Relaxed structures: P63/mmc Ti2GaC(0001) on Pnma PtSi(100)

8 cells of Ti2GaC(0001) on 3 of PtSi(100), with [11-20] along [001]; the film is strained by +1.9% and −3.2% in the plane and +0.5% along its normal. The learned potential PET-MAD placed the film on the substrate, for up to three pairs of terminations. DFT then relaxed up to 6 Å on each side of the interface, with the rest of the substrate held and the rest of the film rigid, and the same atoms of each slab alone.

The interface (16 C, 16 Ga, 30 Pt, 30 Si and 32 Ti atoms), relaxed in r2SCAN+rVV10:
124
Lattice="0 5.9317 0 -10.8184 0 0 0 0 40.32" pbc="T T F"
Si -9.926 0.511 7.301
Si -6.319 0.511 7.301
Si -2.713 0.511 7.301
Pt -8.123 1.81 8.116
Pt -4.517 1.81 8.116
Pt -0.911 1.81 8.116
Pt -9.924 4.213 8.223
Pt -6.318 4.213 8.223
Pt -2.712 4.213 8.223
Si -8.119 5.472 9.065
Si -4.513 5.472 9.065
Si -0.907 5.472 9.065
Si -9.921 2.467 9.897
Si -6.315 2.467 9.897
Si -2.709 2.467 9.897
Pt -8.12 1.109 10.953
Pt -4.513 1.109 10.953
Pt -0.907 1.109 10.953
Pt -9.924 4.755 11.042
Pt -6.318 4.755 11.042
Pt -2.712 4.755 11.042
Si -8.119 3.408 11.917
Si -4.513 3.408 11.917
Si -0.907 3.408 11.917
Si -9.917 0.491 12.783
Si -6.311 0.491 12.783
Si -2.705 0.491 12.783
Pt -8.114 1.819 13.749
Pt -4.508 1.819 13.749
Pt -0.901 1.819 13.749
Pt -9.917 4.113 13.806
Pt -6.311 4.113 13.806
Pt -2.705 4.113 13.806
Si -8.114 5.441 14.773
Si -4.508 5.441 14.773
Si -0.901 5.441 14.773
Si -9.916 2.478 15.575
Si -6.315 2.507 15.591
Si -2.697 2.506 15.589
Pt -8.118 1.165 16.54
Pt -4.502 1.2 16.519
Pt -0.899 1.163 16.539
Pt -9.915 4.769 16.54
Pt -6.306 4.823 16.627
Pt -2.709 4.817 16.599
Si -8.052 3.422 17.617
Si -0.956 3.417 17.632
Si -4.511 3.525 17.595
Si -9.904 0.572 18.284
Si -6.289 0.52 18.431
Si -2.733 0.522 18.405
Pt -9.905 3.811 19.227
Pt -4.519 1.907 19.34
Pt -0.946 1.695 19.449
Pt -8.042 1.749 19.458
Pt -2.7 4.112 19.467
Pt -6.332 4.161 19.524
Si -0.672 5.284 20.021
Si -8.4 5.373 20.033
Si -4.476 5.627 20.071
Ti -9.946 1.382 21.827
Ti -7.236 2.891 21.887
Ti -1.828 2.913 21.86
Ti -4.545 1.371 22.027
Ti -9.941 4.411 21.959
Ti -7.178 5.863 22.018
Ti -1.899 5.86 21.992
Ti -4.537 4.309 22.057
C -0.034 2.877 23.026
C -8.162 1.411 23.068
C -2.749 1.431 23.084
C -5.477 2.851 23.131
C -8.131 4.371 23.101
C -2.731 4.352 23.13
C -0.04 5.874 23.111
C -5.416 5.822 23.193
Ti -0.939 1.421 24.217
Ti -9.067 2.88 24.207
Ti -0.934 4.36 24.233
Ti -9.065 5.866 24.242
Ti -6.379 1.391 24.271
Ti -3.645 2.876 24.276
Ti -6.364 4.343 24.285
Ti -3.625 5.847 24.295
Ga -9.989 1.397 26.439
Ga -4.58 1.397 26.439
Ga -7.284 2.88 26.439
Ga -1.875 2.88 26.439
Ga -9.989 4.363 26.439
Ga -4.58 4.363 26.439
Ga -7.284 5.846 26.439
Ga -1.875 5.846 26.439
Ti -6.362 1.396 28.601
Ti -0.953 1.396 28.601
Ti -9.067 2.879 28.601
Ti -3.657 2.879 28.601
Ti -6.362 4.362 28.601
Ti -0.953 4.362 28.601
Ti -9.067 5.845 28.601
Ti -3.657 5.845 28.601
C -8.159 1.394 29.747
C -2.75 1.394 29.747
C -5.455 2.877 29.747
C -0.045 2.877 29.747
C -8.159 4.36 29.747
C -2.75 4.36 29.747
C -5.455 5.843 29.747
C -0.045 5.843 29.747
Ti -9.956 1.395 30.906
Ti -4.547 1.395 30.906
Ti -7.252 2.878 30.906
Ti -1.843 2.878 30.906
Ti -9.956 4.361 30.906
Ti -4.547 4.361 30.906
Ti -7.252 5.844 30.906
Ti -1.843 5.844 30.906
Ga -6.326 1.393 33.044
Ga -0.917 1.393 33.044
Ga -9.031 2.876 33.044
Ga -3.622 2.876 33.044
Ga -6.326 4.359 33.044
Ga -0.917 4.359 33.044
Ga -9.031 5.842 33.044
Ga -3.622 5.842 33.044

The strained slab of P63/mmc Ti2GaC(0001) alone (16 C, 16 Ga and 32 Ti atoms), relaxed in r2SCAN+rVV10:
64
Lattice="0 5.9317 0 -10.8184 0 0 0 0 25.6" pbc="T T F"
Ti -9.931 1.375 7.254
Ti -4.522 1.375 7.254
Ti -7.226 2.858 7.254
Ti -1.817 2.858 7.254
Ti -9.931 4.341 7.254
Ti -4.522 4.341 7.254
Ti -7.226 5.824 7.254
Ti -1.817 5.824 7.254
C -8.136 1.375 8.383
C -2.727 1.375 8.383
C -5.431 2.858 8.383
C -0.022 2.858 8.383
C -8.136 4.341 8.383
C -2.727 4.341 8.383
C -5.431 5.824 8.383
C -0.022 5.824 8.383
Ti -6.338 1.375 9.551
Ti -0.928 1.375 9.551
Ti -9.042 2.858 9.551
Ti -3.633 2.858 9.551
Ti -6.338 4.341 9.551
Ti -0.928 4.341 9.551
Ti -9.042 5.824 9.551
Ti -3.633 5.824 9.551
Ga -9.976 1.377 11.732
Ga -4.566 1.377 11.732
Ga -7.271 2.859 11.732
Ga -1.862 2.859 11.732
Ga -9.976 4.342 11.732
Ga -4.566 4.342 11.732
Ga -7.271 5.825 11.732
Ga -1.862 5.825 11.732
Ti -6.349 1.375 13.894
Ti -0.94 1.375 13.894
Ti -9.054 2.858 13.894
Ti -3.644 2.858 13.894
Ti -6.349 4.341 13.894
Ti -0.94 4.341 13.894
Ti -9.054 5.824 13.894
Ti -3.644 5.824 13.894
C -8.146 1.373 15.04
C -2.737 1.373 15.04
C -5.441 2.856 15.04
C -0.032 2.856 15.04
C -8.146 4.339 15.04
C -2.737 4.339 15.04
C -5.441 5.822 15.04
C -0.032 5.822 15.04
Ti -9.943 1.375 16.2
Ti -4.534 1.375 16.2
Ti -7.239 2.858 16.2
Ti -1.83 2.858 16.2
Ti -9.943 4.341 16.2
Ti -4.534 4.341 16.2
Ti -7.239 5.824 16.2
Ti -1.83 5.824 16.2
Ga -6.313 1.373 18.337
Ga -0.904 1.373 18.337
Ga -9.018 2.856 18.337
Ga -3.609 2.856 18.337
Ga -6.313 4.339 18.337
Ga -0.904 4.339 18.337
Ga -9.018 5.822 18.337
Ga -3.609 5.822 18.337
